Relaxed surfaces of SiTe (Cmc21)

Miller indices refer to the conventional cell with roughly a = 3.9 Å, b = 15.4 Å, c = 4.1 Å. A slab's termination, or an adsorbate's site, needn't be the most stable one. Unless it was free, the lattice is the bulk crystal's, which may come from another functional.

A (010) slab (6 Si and 6 Te atoms), relaxed in r2SCAN+rVV10 with the first 4 atoms held:
12
Lattice="3.8351 0 0 0 4.0681 0 0 0 33.5338" pbc="T T F"
Te 1.918 0.426 14.555
Si 0 0.016 16.159
Si 0 2.051 17.375
Te 1.918 2.46 18.979
Te 0 0.423 7.148
Si 1.918 0.016 8.747
Si 1.918 2.049 9.961
Te 0 2.466 11.566
Te 0 0.432 21.968
Si 1.918 0.015 23.573
Si 1.918 2.05 24.787
Te 0 2.457 26.386
